Relaxed surfaces of BaSb4K7Cs3 (R3m)

Miller indices refer to the conventional cell with roughly a = 12.2 Å, c = 14.9 Å. A slab's termination, or an adsorbate's site, needn't be the most stable one. Unless it was free, the lattice is the bulk crystal's, which may come from another functional.

A (10-11) slab (2 Ba, 6 Cs, 14 K and 8 Sb atoms), relaxed in r2SCAN with the first 15 atoms held:
30
Lattice="8.5768 0 0 -0.0026 8.5768 0 0 0 33.5336" pbc="T T F"
Sb 6.56 2.016 14.343
Sb 2.089 6.486 14.412
Cs 2.337 2.239 14.566
Cs 6.336 6.239 14.566
K 0.112 8.462 16.672
K 0.13 4.44 16.767
K 4.134 8.445 16.767
K 3.874 4.702 17.028
Cs 6.336 2.24 18.566
Sb 2.089 2.086 18.813
Sb 6.489 6.487 18.813
K 0.112 4.347 20.788
K 4.134 4.442 20.771
Ba 0.1 8.474 20.799
K 4.228 8.463 20.788
Cs 7.723 3.488 8.375
K 4.639 0.459 8.642
K 2.845 5.605 9.697
Sb 2.148 2.141 10.331
Sb 6.397 6.482 10.296
Ba 8.56 0.012 12.018
K 4.674 3.915 12.081
K 0.074 4.311 12.261
K 4.271 8.494 12.321
Sb 6.701 2.055 22.84
Sb 1.988 6.583 23.107
Cs 5.609 6.21 23.719
Cs 3.253 1.89 23.947
K 0.169 4.186 24.689
K 8.478 0.01 24.995
